Relaxed crystal structures

SrNb2 (I4/mmm), relaxed in r2SCAN:
{"group": "I4/mmm", "cell": {"a": 3.856, "c": 36.204}, "sites": [["Sr", "2a", 0, 0, 0], ["Sr", "4e", 0, 0, 0.4038], ["Nb", "4e", 0, 0, 0.2509], ["Nb", "8g", 0, 0.5, 0.1843]]}

SrNb2 (Fd-3m), relaxed in r2SCAN:
{"group": "Fd-3m", "origin": 2, "cell": {"a": 8.433}, "sites": [["Sr", "8b", 0.375, 0.375, 0.375], ["Nb", "16c", 0, 0, 0]]}

SrNb2 (Cmcm), relaxed in r2SCAN:
{"group": "Cmcm", "cell": {"a": 4.674, "b": 221.935, "c": 4.666}, "sites": [["Nb", "4c", 0, 0.0037, 0.25], ["Nb", "4c", 0, 0.4963, 0.25], ["Nb", "4c", 0, 0.9888, 0.25], ["Nb", "4c", 0, 0.5112, 0.25], ["Nb", "4c", 0, 0.0187, 0.25], ["Nb", "4c", 0, 0.4813, 0.25], ["Nb", "4c", 0, 0.9739, 0.25], ["Nb", "4c", 0, 0.5261, 0.25], ["Nb", "4c", 0, 0.0335, 0.25], ["Nb", "4c", 0, 0.4665, 0.25], ["Nb", "4c", 0, 0.959, 0.25], ["Nb", "4c", 0, 0.541, 0.25], ["Nb", "4c", 0, 0.0484, 0.25], ["Nb", "4c", 0, 0.4516, 0.25], ["Nb", "4c", 0, 0.9441, 0.25], ["Nb", "4c", 0, 0.5559, 0.25], ["Nb", "4c", 0, 0.0634, 0.25], ["Nb", "4c", 0, 0.4366, 0.25], ["Nb", "4c", 0, 0.9293, 0.25], ["Nb", "4c", 0, 0.5707, 0.25], ["Nb", "4c", 0, 0.0784, 0.25], ["Nb", "4c", 0, 0.4216, 0.25], ["Nb", "4c", 0, 0.9141, 0.25], ["Nb", "4c", 0, 0.5857, 0.25], ["Nb", "4c", 0, 0.0923, 0.25], ["Nb", "4c", 0, 0.4077, 0.25], ["Sr", "4c", 0, 0.8953, 0.25], ["Sr", "4c", 0, 0.6168, 0.25], ["Sr", "4c", 0, 0.8717, 0.25], ["Sr", "4c", 0, 0.6399, 0.25], ["Sr", "4c", 0, 0.8485, 0.25], ["Sr", "4c", 0, 0.6632, 0.25], ["Sr", "4c", 0, 0.8252, 0.25], ["Sr", "4c", 0, 0.6865, 0.25], ["Sr", "4c", 0, 0.8018, 0.25], ["Sr", "4c", 0, 0.7098, 0.25], ["Sr", "4c", 0, 0.7786, 0.25], ["Sr", "4c", 0, 0.7329, 0.25], ["Sr", "4c", 0, 0.7557, 0.25]]}

SrNb2 (Pmma), relaxed in r2SCAN:
{"group": "Pmma", "cell": {"a": 6.638, "b": 76.157, "c": 4.606}, "sites": [["Nb", "2e", 0.25, 0, -0.0007], ["Nb", "2c", 0, 0, 0.5], ["Nb", "4k", 0.25, 0.031, 0.5], ["Nb", "4g", 0, 0.0309, 0], ["Nb", "4k", 0.25, 0.062, -0.0003], ["Nb", "4h", 0, 0.062, 0.5], ["Nb", "4k", 0.25, 0.0929, 0.5], ["Nb", "4g", 0, 0.093, 0], ["Nb", "4k", 0.25, 0.1239, -0.0011], ["Nb", "4h", 0, 0.124, 0.5], ["Nb", "4k", 0.25, 0.1549, 0.4969], ["Nb", "4g", 0, 0.1548, 0], ["Nb", "4k", 0.25, 0.185, -0.0194], ["Nb", "4h", 0, 0.1853, 0.5], ["Sr", "4k", 0.25, 0.2257, 0.2494], ["Sr", "4k", 0.25, 0.2721, 0.7497], ["Sr", "4k", 0.25, 0.3178, 0.2499], ["Sr", "4k", 0.25, 0.3635, 0.75], ["Sr", "4k", 0.25, 0.4091, 0.25], ["Sr", "4k", 0.25, 0.4546, 0.75], ["Sr", "2f", 0.25, 0.5, 0.25]]}

SrNb2 (P21/m), relaxed in r2SCAN:
{"group": "P2_1/m", "cell": {"a": 5.554, "b": 4.565, "c": 58.387, "beta": 93.25}, "sites": [["Sr", "2e", 0.1077, 0.25, 0.2136], ["Sr", "2e", 0.1387, 0.25, 0.2868], ["Sr", "2e", 0.1816, 0.25, 0.3639], ["Sr", "2e", 0.2218, 0.25, 0.4416], ["Sr", "2e", 0.2605, 0.25, 0.5195], ["Sr", "2e", 0.2977, 0.25, 0.5972], ["Sr", "2e", 0.3397, 0.25, 0.6749], ["Sr", "2e", 0.3872, 0.25, 0.7554], ["Nb", "2e", 0.0834, 0.25, 0.9817], ["Nb", "2e", 0.1947, 0.25, 0.0305], ["Nb", "2e", 0.2242, 0.25, 0.8159], ["Nb", "2e", 0.3047, 0.25, 0.86], ["Nb", "2e", 0.3062, 0.25, 0.0794], ["Nb", "2e", 0.4168, 0.25, 0.9085], ["Nb", "2e", 0.415, 0.25, 0.1281], ["Nb", "2e", 0.5271, 0.25, 0.9574], ["Nb", "2e", 0.5266, 0.25, 0.1752], ["Nb", "2e", 0.6394, 0.25, 0.0061], ["Nb", "2e", 0.7448, 0.25, 0.8347], ["Nb", "2e", 0.751, 0.25, 0.055], ["Nb", "2e", 0.8623, 0.25, 0.884], ["Nb", "2e", 0.8634, 0.25, 0.1035], ["Nb", "2e", 0.9688, 0.25, 0.9327], ["Nb", "2e", 0.9717, 0.25, 0.1538]]}
